Relaxed surfaces of V2NbO9TiCl (P4/n)

Miller indices refer to the conventional cell with roughly a = 6.5 Å, c = 8.8 Å. A slab's termination, or an adsorbate's site, needn't be the most stable one. Unless it was free, the lattice is the bulk crystal's, which may come from another functional.

A (001) slab (2 Cl, 2 Nb, 18 O, 2 Ti and 4 V atoms), relaxed in r2SCAN:
28
Lattice="6.6325 0 0 0 6.6325 0 0 0 25.7214" pbc="T T F"
Cl 4.974 4.974 7.359
Ti 4.974 4.974 9.557
O 5.106 0.275 9.756
O 4.842 3.041 9.756
O 0.275 4.842 9.756
O 3.041 5.106 9.756
V 4.974 1.658 10.71
V 1.658 4.974 10.71
O 3.553 1.518 11.685
O 6.395 1.799 11.685
O 1.799 3.553 11.685
O 1.518 6.395 11.685
O 4.974 4.974 11.755
Nb 1.658 1.658 12.21
Nb 4.974 4.974 13.511
O 5.115 0.237 14.036
O 1.658 1.658 13.966
O 4.834 3.079 14.036
O 0.237 4.834 14.036
O 3.079 5.115 14.036
V 4.974 1.658 15.012
V 1.658 4.974 15.012
O 3.591 1.526 15.966
O 6.357 1.79 15.966
O 1.79 3.591 15.966
O 1.526 6.357 15.966
Ti 1.658 1.658 16.164
Cl 1.658 1.658 18.362

A (001) slab with H added as an adsorbate (2 Cl, 1 H, 2 Nb, 18 O, 2 Ti and 4 V atoms, net moment 1 μB), relaxed in r2SCAN with the first 14 atoms held:
29
Lattice="6.6325 0 0 0 6.6325 0 0 0 25.7214" pbc="T T F"
Cl 4.974 4.974 6.109
Ti 4.974 4.974 8.307
O 5.106 0.275 8.506
O 4.842 3.041 8.506
O 0.275 4.842 8.506
O 3.041 5.106 8.506
V 4.974 1.658 9.46
V 1.658 4.974 9.46
O 3.553 1.518 10.435
O 6.395 1.799 10.435
O 1.799 3.553 10.435
O 1.518 6.395 10.435
O 4.974 4.974 10.505
Nb 1.658 1.658 10.96
Nb 4.965 5.038 12.258
O 1.658 1.599 12.73
O 5.184 0.323 12.752
O 4.738 3.153 12.796
O 0.193 4.854 12.817
O 3.107 5.319 12.787
V 4.977 1.72 13.742
V 1.663 5.061 13.687
O 3.603 1.486 14.705
O 6.371 1.925 14.67
O 1.922 3.645 14.666
Ti 1.694 1.864 14.874
O 1.431 6.379 14.946
H 1.36 6.105 15.87
Cl 1.638 1.76 17.12

A (001) slab (2 Cl, 2 Nb, 18 O, 2 Ti and 4 V atoms), relaxed in HSE06+D4 with the first 14 atoms held:
28
Lattice="6.6325 0 0 0 6.6325 0 0 0 25.7214" pbc="T T F"
Cl 4.974 4.974 6.109
Ti 4.974 4.974 8.307
O 5.106 0.275 8.506
O 4.842 3.041 8.506
O 0.275 4.842 8.506
O 3.041 5.106 8.506
V 4.974 1.658 9.46
V 1.658 4.974 9.46
O 3.553 1.518 10.435
O 6.395 1.799 10.435
O 1.799 3.553 10.435
O 1.518 6.395 10.435
O 4.974 4.974 10.505
Nb 1.658 1.658 10.96
Nb 4.974 4.974 12.248
O 1.658 1.658 12.697
O 5.062 0.232 12.773
O 4.886 3.084 12.773
O 0.232 4.886 12.773
O 3.084 5.062 12.773
V 4.974 1.658 13.729
V 1.658 4.974 13.729
O 3.592 1.578 14.665
O 6.356 1.738 14.665
O 1.738 3.592 14.665
O 1.578 6.356 14.665
Ti 1.658 1.658 14.861
Cl 1.658 1.658 17.044

A (001) slab with H added as an adsorbate (2 Cl, 1 H, 2 Nb, 18 O, 2 Ti and 4 V atoms, net moment 1 μB), relaxed in HSE06+D4 with the first 14 atoms held:
29
Lattice="6.6325 0 0 0 6.6325 0 0 0 25.7214" pbc="T T F"
Cl 4.974 4.974 6.109
Ti 4.974 4.974 8.307
O 5.106 0.275 8.506
O 4.842 3.041 8.506
O 0.275 4.842 8.506
O 3.041 5.106 8.506
V 4.974 1.658 9.46
V 1.658 4.974 9.46
O 3.553 1.518 10.435
O 6.395 1.799 10.435
O 1.799 3.553 10.435
O 1.518 6.395 10.435
O 4.974 4.974 10.505
Nb 1.658 1.658 10.96
Nb 4.973 5.03 12.246
O 5.121 0.313 12.737
O 1.657 1.604 12.706
O 4.831 3.146 12.776
O 0.185 4.927 12.808
O 3.133 5.231 12.79
V 4.981 1.711 13.718
V 1.665 5.061 13.657
O 6.37 1.828 14.65
O 3.605 1.562 14.651
O 1.822 3.625 14.685
Ti 1.675 1.881 14.867
O 1.531 6.379 14.928
H 1.545 6.097 15.849
Cl 1.674 1.738 17.096
